Relaxed structures from a DFT study of CH3CH(CH3)O adsorbed on Ru(0001)

They can include metastable forms and reference structures, such as a clean host or a free molecule. Learned potentials proposed many of the starting structures, and made any amorphous part.

A slab (C3H7ORu64), relaxed in rev-vdW-DF2 with the first 32 atoms held:
75
Lattice="10.8425 0 0 -5.4212 9.3898 0 0 0 25" pbc="T T F"
Ru 0 1.565 6
Ru 2.711 1.565 6
Ru 5.421 1.565 6
Ru 8.132 1.565 6
Ru -1.355 3.912 6
Ru 1.355 3.912 6
Ru 4.066 3.912 6
Ru 6.777 3.912 6
Ru -2.711 6.26 6
Ru 0 6.26 6
Ru 2.711 6.26 6
Ru 5.421 6.26 6
Ru -4.066 8.607 6
Ru -1.355 8.607 6
Ru 1.355 8.607 6
Ru 4.066 8.607 6
Ru 1.355 0.783 8.138
Ru 4.066 0.783 8.138
Ru 6.777 0.783 8.138
Ru 9.487 0.783 8.138
Ru 0 3.13 8.138
Ru 2.711 3.13 8.138
Ru 5.421 3.13 8.138
Ru 8.132 3.13 8.138
Ru -1.355 5.477 8.138
Ru 1.355 5.477 8.138
Ru 4.066 5.477 8.138
Ru 6.777 5.477 8.138
Ru -2.711 7.825 8.138
Ru 0 7.825 8.138
Ru 2.711 7.825 8.138
Ru 5.421 7.825 8.138
Ru 2.717 6.256 10.233
Ru 0.007 1.561 10.272
Ru 2.719 1.557 10.267
Ru 5.428 1.56 10.272
Ru 8.139 1.563 10.268
Ru -1.351 3.907 10.268
Ru 1.353 3.912 10.276
Ru 4.079 3.912 10.277
Ru 6.785 3.908 10.268
Ru 0.006 6.246 10.276
Ru 5.428 6.249 10.277
Ru -2.703 6.256 10.272
Ru -4.056 8.604 10.267
Ru -1.353 8.606 10.267
Ru 1.37 8.609 10.276
Ru 4.065 8.609 10.276
Ru 1.356 0.782 12.331
Ru 4.075 0.783 12.333
Ru 6.782 0.782 12.333
Ru 9.489 0.785 12.333
Ru -0.001 3.127 12.333
Ru 2.713 3.081 12.322
Ru 5.428 3.128 12.331
Ru 8.133 3.129 12.337
Ru -1.352 5.473 12.333
Ru 6.782 5.472 12.331
Ru -2.707 7.817 12.333
Ru -0.031 7.842 12.322
Ru 5.464 7.847 12.323
Ru 1.35 5.473 12.359
Ru 4.08 5.469 12.36
Ru 2.711 7.831 12.359
O 2.714 6.255 13.823
C 2.709 6.252 15.29
H 1.838 4.269 15.353
H 3.876 8.076 15.372
H 3.624 4.301 15.455
H 4.84 6.57 15.456
H 1.766 6.757 15.564
C 2.7 4.814 15.768
C 3.901 7.052 15.775
H 2.636 4.783 16.865
H 3.893 7.109 16.874

A slab (C3H7ORu64), relaxed in rev-vdW-DF2 with the first 32 atoms held:
75
Lattice="10.8425 0 0 -5.4212 9.3898 0 0 0 25" pbc="T T F"
Ru 0 1.565 6
Ru 2.711 1.565 6
Ru 5.421 1.565 6
Ru 8.132 1.565 6
Ru -1.355 3.912 6
Ru 1.355 3.912 6
Ru 4.066 3.912 6
Ru 6.777 3.912 6
Ru -2.711 6.26 6
Ru 0 6.26 6
Ru 2.711 6.26 6
Ru 5.421 6.26 6
Ru -4.066 8.607 6
Ru -1.355 8.607 6
Ru 1.355 8.607 6
Ru 4.066 8.607 6
Ru 1.355 0.783 8.138
Ru 4.066 0.783 8.138
Ru 6.777 0.783 8.138
Ru 9.487 0.783 8.138
Ru 0 3.13 8.138
Ru 2.711 3.13 8.138
Ru 5.421 3.13 8.138
Ru 8.132 3.13 8.138
Ru -1.355 5.477 8.138
Ru 1.355 5.477 8.138
Ru 4.066 5.477 8.138
Ru 6.777 5.477 8.138
Ru -2.711 7.825 8.138
Ru 0 7.825 8.138
Ru 2.711 7.825 8.138
Ru 5.421 7.825 8.138
Ru 4.072 8.604 10.233
Ru -0.001 1.567 10.276
Ru 2.721 1.562 10.267
Ru 5.423 1.564 10.267
Ru 8.147 1.566 10.276
Ru -1.348 3.911 10.268
Ru 1.362 3.909 10.273
Ru 4.074 3.905 10.267
Ru 6.783 3.907 10.271
Ru -2.702 6.255 10.269
Ru 0.005 6.254 10.267
Ru 2.708 6.26 10.277
Ru 5.434 6.26 10.277
Ru -4.06 8.596 10.277
Ru -1.347 8.604 10.272
Ru 1.361 8.594 10.276
Ru 1.396 0.804 12.323
Ru 4.068 0.774 12.333
Ru 6.744 0.801 12.321
Ru 0.001 3.13 12.334
Ru 2.711 3.129 12.331
Ru 5.43 3.132 12.333
Ru 8.137 3.131 12.332
Ru 4.068 5.429 12.323
Ru -1.354 5.477 12.337
Ru 1.354 5.475 12.333
Ru 6.783 5.475 12.331
Ru -2.707 7.821 12.332
Ru 0.002 7.82 12.333
Ru 9.492 0.789 12.359
Ru 2.704 7.819 12.36
Ru 5.434 7.819 12.36
O 4.077 8.603 13.823
C 4.089 8.601 15.29
H 8.458 1.102 15.382
H 4.839 6.568 15.351
H 3.059 6.709 15.46
H 1.982 9.049 15.46
H 5.062 9.049 15.56
C 8.37 0.081 15.78
C 4.013 7.165 15.769
H 8.383 0.132 16.879
H 4.079 7.13 16.866

A slab (C3H7ORu64), relaxed in rev-vdW-DF2 with the first 32 atoms held:
75
Lattice="10.8425 0 0 -5.4212 9.3898 0 0 0 25" pbc="T T F"
Ru 0 1.565 6
Ru 2.711 1.565 6
Ru 5.421 1.565 6
Ru 8.132 1.565 6
Ru -1.355 3.912 6
Ru 1.355 3.912 6
Ru 4.066 3.912 6
Ru 6.777 3.912 6
Ru -2.711 6.26 6
Ru 0 6.26 6
Ru 2.711 6.26 6
Ru 5.421 6.26 6
Ru -4.066 8.607 6
Ru -1.355 8.607 6
Ru 1.355 8.607 6
Ru 4.066 8.607 6
Ru 1.355 0.783 8.138
Ru 4.066 0.783 8.138
Ru 6.777 0.783 8.138
Ru 9.487 0.783 8.138
Ru 0 3.13 8.138
Ru 2.711 3.13 8.138
Ru 5.421 3.13 8.138
Ru 8.132 3.13 8.138
Ru -1.355 5.477 8.138
Ru 1.355 5.477 8.138
Ru 4.066 5.477 8.138
Ru 6.777 5.477 8.138
Ru -2.711 7.825 8.138
Ru 0 7.825 8.138
Ru 2.711 7.825 8.138
Ru 5.421 7.825 8.138
Ru 0.008 1.558 10.269
Ru 2.714 1.563 10.271
Ru 5.432 1.563 10.272
Ru 8.139 1.558 10.27
Ru -1.348 3.908 10.267
Ru 1.365 3.909 10.269
Ru 4.071 3.902 10.277
Ru 6.78 3.91 10.269
Ru -2.707 6.258 10.269
Ru 0.01 6.257 10.27
Ru 2.712 6.253 10.258
Ru 5.433 6.253 10.256
Ru -4.054 8.608 10.277
Ru -1.348 8.599 10.272
Ru 1.356 8.607 10.274
Ru 4.072 8.611 10.259
Ru 1.363 0.787 12.333
Ru 4.07 0.78 12.335
Ru 6.776 0.787 12.332
Ru 9.493 0.824 12.332
Ru -0.002 3.131 12.333
Ru 2.712 3.12 12.332
Ru 5.428 3.119 12.331
Ru 8.136 3.13 12.333
Ru -1.353 5.474 12.333
Ru 1.323 5.452 12.332
Ru 4.071 5.497 12.347
Ru 6.814 5.456 12.33
Ru -2.697 7.824 12.331
Ru -0.006 7.824 12.332
Ru 2.73 7.815 12.349
Ru 5.407 7.812 12.346
O 4.066 7.049 13.863
C 4.064 7.038 15.32
H 1.907 6.846 15.393
H 6.225 6.89 15.402
H 2.795 5.295 15.459
H 5.368 5.321 15.46
H 4.053 8.103 15.616
C 2.801 6.345 15.794
C 5.339 6.37 15.798
H 2.748 6.363 16.893
H 5.387 6.385 16.896

A slab (C3H7ORu64), relaxed in rev-vdW-DF2 with the first 32 atoms held:
75
Lattice="10.8425 0 0 -5.4212 9.3898 0 0 0 25" pbc="T T F"
Ru 0 1.565 6
Ru 2.711 1.565 6
Ru 5.421 1.565 6
Ru 8.132 1.565 6
Ru -1.355 3.912 6
Ru 1.355 3.912 6
Ru 4.066 3.912 6
Ru 6.777 3.912 6
Ru -2.711 6.26 6
Ru 0 6.26 6
Ru 2.711 6.26 6
Ru 5.421 6.26 6
Ru -4.066 8.607 6
Ru -1.355 8.607 6
Ru 1.355 8.607 6
Ru 4.066 8.607 6
Ru 1.355 0.783 8.138
Ru 4.066 0.783 8.138
Ru 6.777 0.783 8.138
Ru 9.487 0.783 8.138
Ru 0 3.13 8.138
Ru 2.711 3.13 8.138
Ru 5.421 3.13 8.138
Ru 8.132 3.13 8.138
Ru -1.355 5.477 8.138
Ru 1.355 5.477 8.138
Ru 4.066 5.477 8.138
Ru 6.777 5.477 8.138
Ru -2.711 7.825 8.138
Ru 0 7.825 8.138
Ru 2.711 7.825 8.138
Ru 5.421 7.825 8.138
Ru 0.01 1.562 10.269
Ru 2.716 1.554 10.277
Ru 5.425 1.562 10.269
Ru 8.139 1.561 10.267
Ru -1.345 3.909 10.271
Ru 1.356 3.906 10.258
Ru 4.079 3.905 10.257
Ru 6.781 3.911 10.269
Ru -2.703 6.251 10.272
Ru 0.001 6.26 10.275
Ru 2.716 6.263 10.258
Ru 5.434 6.261 10.277
Ru -4.063 8.605 10.271
Ru -1.344 8.605 10.272
Ru 1.363 8.6 10.271
Ru 4.074 8.6 10.269
Ru 1.356 0.772 12.332
Ru 4.073 0.773 12.332
Ru 6.78 0.783 12.333
Ru 9.486 0.783 12.333
Ru -0.033 3.105 12.332
Ru 2.718 3.149 12.345
Ru 5.458 3.109 12.33
Ru 8.133 3.127 12.333
Ru -1.361 5.477 12.332
Ru 4.053 5.462 12.345
Ru 6.788 5.476 12.332
Ru -2.707 7.823 12.335
Ru -0.002 7.83 12.332
Ru 5.431 7.83 12.332
Ru 2.716 7.866 12.332
Ru 1.374 5.467 12.351
O 2.719 4.691 13.862
C 2.729 4.687 15.32
H 1.502 2.903 15.402
H 3.668 6.638 15.398
H 0.588 4.439 15.493
H 1.882 6.669 15.49
H 3.654 4.151 15.597
C 1.511 3.926 15.809
C 2.786 6.123 15.807
H 1.519 3.864 16.907
H 2.844 6.148 16.905

A slab (C3H7ORu64), relaxed in rev-vdW-DF2 with the first 32 atoms held:
75
Lattice="10.8425 0 0 -5.4212 9.3898 0 0 0 25" pbc="T T F"
Ru 0 1.565 6
Ru 2.711 1.565 6
Ru 5.421 1.565 6
Ru 8.132 1.565 6
Ru -1.355 3.912 6
Ru 1.355 3.912 6
Ru 4.066 3.912 6
Ru 6.777 3.912 6
Ru -2.711 6.26 6
Ru 0 6.26 6
Ru 2.711 6.26 6
Ru 5.421 6.26 6
Ru -4.066 8.607 6
Ru -1.355 8.607 6
Ru 1.355 8.607 6
Ru 4.066 8.607 6
Ru 1.355 0.783 8.138
Ru 4.066 0.783 8.138
Ru 6.777 0.783 8.138
Ru 9.487 0.783 8.138
Ru 0 3.13 8.138
Ru 2.711 3.13 8.138
Ru 5.421 3.13 8.138
Ru 8.132 3.13 8.138
Ru -1.355 5.477 8.138
Ru 1.355 5.477 8.138
Ru 4.066 5.477 8.138
Ru 6.777 5.477 8.138
Ru -2.711 7.825 8.138
Ru 0 7.825 8.138
Ru 2.711 7.825 8.138
Ru 5.421 7.825 8.138
Ru 0.003 1.563 10.271
Ru 2.722 1.563 10.272
Ru 5.429 1.558 10.27
Ru 8.14 1.558 10.269
Ru -1.345 3.909 10.269
Ru 1.361 3.901 10.277
Ru 4.069 3.91 10.269
Ru 6.784 3.908 10.267
Ru -2.701 6.257 10.27
Ru 0 6.253 10.259
Ru 2.722 6.253 10.256
Ru 5.425 6.258 10.269
Ru -4.059 8.599 10.272
Ru -1.355 8.607 10.274
Ru 1.362 8.61 10.258
Ru 4.078 8.608 10.277
Ru 1.359 0.78 12.335
Ru 4.064 0.788 12.332
Ru 6.782 0.823 12.332
Ru 9.496 0.787 12.332
Ru 0 3.121 12.333
Ru 2.718 3.118 12.331
Ru 5.425 3.13 12.333
Ru 8.131 3.131 12.333
Ru -1.388 5.452 12.332
Ru 1.358 5.497 12.346
Ru 4.103 5.456 12.329
Ru 6.778 5.474 12.333
Ru -2.715 7.823 12.332
Ru 0.019 7.812 12.349
Ru 2.697 7.811 12.347
Ru 5.434 7.824 12.331
O 1.347 7.039 13.863
C 1.341 7.039 15.321
H 2.493 5.205 15.405
H 0.485 9.029 15.396
H 3.47 6.701 15.486
H 2.271 8.983 15.485
H 0.395 6.542 15.602
C 2.528 6.229 15.808
C 1.346 8.477 15.804
H 2.522 6.173 16.906
H 1.29 8.507 16.902
